Relaxed crystal structures

Sr2Si5N8 (Pmn21), relaxed in r2SCAN:
{"group": "Pmn2_1", "cell": {"a": 5.707, "b": 6.834, "c": 9.332}, "sites": [["Sr", "2a", 0, 0.8714, 0], ["Sr", "2a", 0, 0.883, 0.3682], ["Si", "4b", 0.2518, 0.6672, 0.6828], ["Si", "2a", 0, 0.0547, 0.6775], ["Si", "2a", 0, 0.4199, 0.461], ["Si", "2a", 0, 0.4018, 0.9018], ["N", "2a", 0, 0.1907, 0.522], ["N", "4b", 0.2473, 0.9128, 0.6717], ["N", "4b", 0.2494, 0.444, 0.0108], ["N", "2a", 0, 0.586, 0.773], ["N", "2a", 0, 0.1745, 0.8382], ["N", "2a", 0, 0.4253, 0.2716]]}

Li2SrAl2O2N2 (P42/m), relaxed in r2SCAN:
{"group": "P4_2/m", "cell": {"a": 7.943, "c": 3.175}, "sites": [["Sr", "2c", 0, 0.5, 0], ["Al", "4j", 0.8158, 0.1472, 0], ["Li", "4j", 0.3741, 0.3235, 0], ["N", "4j", 0.2287, 0.0843, 0], ["O", "4j", 0.6077, 0.2442, 0]]}

Li3SrAlO4 (P-1), relaxed in r2SCAN:
{"group": "P-1", "cell": {"a": 5.732, "b": 7.304, "c": 9.7, "alpha": 83.74, "beta": 76.55, "gamma": 79.52}, "sites": [["Sr", "2i", 0.0092, 0.1214, 0.1172], ["Sr", "2i", -0.0316, 0.3661, 0.3766], ["Al", "2i", 0.4597, 0.2899, 0.1342], ["Al", "2i", 0.1621, 0.1964, 0.6538], ["Li", "2i", 0.467, 0.0699, 0.8718], ["Li", "2i", 0.4488, 0.5481, 0.3723], ["Li", "2i", 0.475, 0.8183, 0.6141], ["Li", "2i", 0.1958, 0.6754, 0.1475], ["Li", "2i", 0.1933, 0.9426, 0.401], ["Li", "2i", 0.1806, 0.4391, 0.8999], ["O", "2i", 0.334, 0.1159, 0.2609], ["O", "2i", 0.19, 0.4282, 0.0992], ["O", "2i", 0.6437, 0.3832, 0.2233], ["O", "2i", 0.6435, 0.1583, 0.9939], ["O", "2i", 0.8606, 0.3107, 0.6432], ["O", "2i", 0.3458, 0.3404, 0.5353], ["O", "2i", 0.1607, 0.1959, 0.8369], ["O", "2i", 0.1712, 0.9687, 0.6045]]}

LiSr4B3N6 (Im-3m), relaxed in r2SCAN:
{"group": "Im-3m", "cell": {"a": 7.445}, "sites": [["Li", "2a", 0, 0, 0], ["Sr", "8c", 0.25, 0.25, 0.25], ["B", "6b", 0, 0.5, 0.5], ["N", "12e", 0.3197, 0, 0]]}

Sr3MgHfSi3O12 (Ia-3), relaxed in r2SCAN:
{"group": "Ia-3", "cell": {"a": 12.527}, "sites": [["Sr", "24d", 0.1162, 0, 0.25], ["Mg", "8a", 0, 0, 0], ["Hf", "8b", 0.25, 0.25, 0.25], ["Si", "24d", 0.3735, 0, 0.25], ["O", "48e", 0.0495, 0.0481, 0.6569], ["O", "48e", 0.7929, 0.288, 0.5938]]}

Sr2Si5N8 (Cc), relaxed in r2SCAN:
{"group": "Cc", "cell": {"a": 14.58, "b": 5.699, "c": 9.759, "beta": 112.7}, "sites": [["Sr", "4a", 0, 0.76, 0], ["Sr", "4a", 0.6247, 0.7437, 0.2204], ["Si", "4a", 0.0627, 0.8187, 0.3591], ["Si", "4a", 0.7606, 0.2177, 0.3266], ["Si", "4a", 0.7629, 0.4952, 0.0709], ["Si", "4a", 0.3683, 0.2152, 0.3761], ["Si", "4a", 0.8576, 0.0035, 0.1336], ["N", "4a", 0.9923, 0.6641, 0.4371], ["N", "4a", 0.1389, -0.0016, 0.996], ["N", "4a", 0.8017, 0.2437, 0.1808], ["N", "4a", 0.8083, 0.747, 0.1826], ["N", "4a", 0.9814, 1.0019, 0.2255], ["N", "4a", 0.8308, 0.0182, 0.9403], ["N", "4a", 0.6367, 0.1805, 0.2797], ["N", "4a", 0.8076, 0.4838, 0.4281]]}

Sr2Si5N8 (Pnma), relaxed in r2SCAN:
{"group": "Pnma", "cell": {"a": 13.678, "b": 5.704, "c": 9.33}, "sites": [["Sr", "4c", 0.4426, 0.75, 0.5762], ["Sr", "4c", 0.4358, 0.75, 0.9446], ["Si", "8d", 0.3345, 0.0015, 0.2575], ["Si", "4c", 0.028, 0.75, 0.2537], ["Si", "4c", 0.2065, 0.75, 0.0368], ["Si", "4c", 0.2051, 0.75, 0.4784], ["N", "4c", 0.0903, 0.75, 0.0929], ["N", "8d", 0.457, 0.9973, 0.2404], ["N", "8d", 0.2253, 1, 0.5882], ["N", "4c", 0.2977, 0.75, 0.3511], ["N", "4c", 0.0935, 0.75, 0.4095], ["N", "4c", 0.2102, 0.75, 0.8476]]}
